Relaxed point defects in La7Ni16 (I-42m)

Each is one defect in a periodic cell, named by the atoms that it adds and removes. Nearby atoms may have rearranged, and its site needn't be the most stable one. Unless it was free, the lattice is the bulk crystal's, which may come from another functional.

One interstitial C atom (CLa7Ni16), relaxed in r2SCAN with the lattice free:
24
Lattice="-7.4387 -0.1056 0.0001 7.3331 -7.3331 0 18.3329 -18.3328 7.1113" pbc="T T T"
La 3.68 -3.731 0.007
Ni 2.727 -8.42 0.918
Ni 4.529 -6.48 0.918
Ni -1.009 -4.684 0.918
Ni 0.931 -2.882 0.918
La 5.885 -8.859 1.416
La 1.37 -6.041 1.416
Ni 11.943 -11.993 2.617
Ni 10.085 -10.135 2.617
Ni 13.694 -13.744 2.784
Ni 8.334 -8.384 2.784
La 10.961 -14.783 3.529
La 7.294 -11.116 3.529
C 11.014 -11.064 3.895
Ni 12.13 -17.28 4.415
Ni 9.791 -12.286 4.415
Ni 13.828 -15.582 4.472
Ni 8.093 -13.984 4.472
La 19.862 -19.912 5.635
La 16.832 -16.882 5.635
Ni 19.284 -22.924 6.184
Ni 17.304 -21.308 6.184
Ni 15.435 -19.44 6.184
Ni 13.819 -17.459 6.184
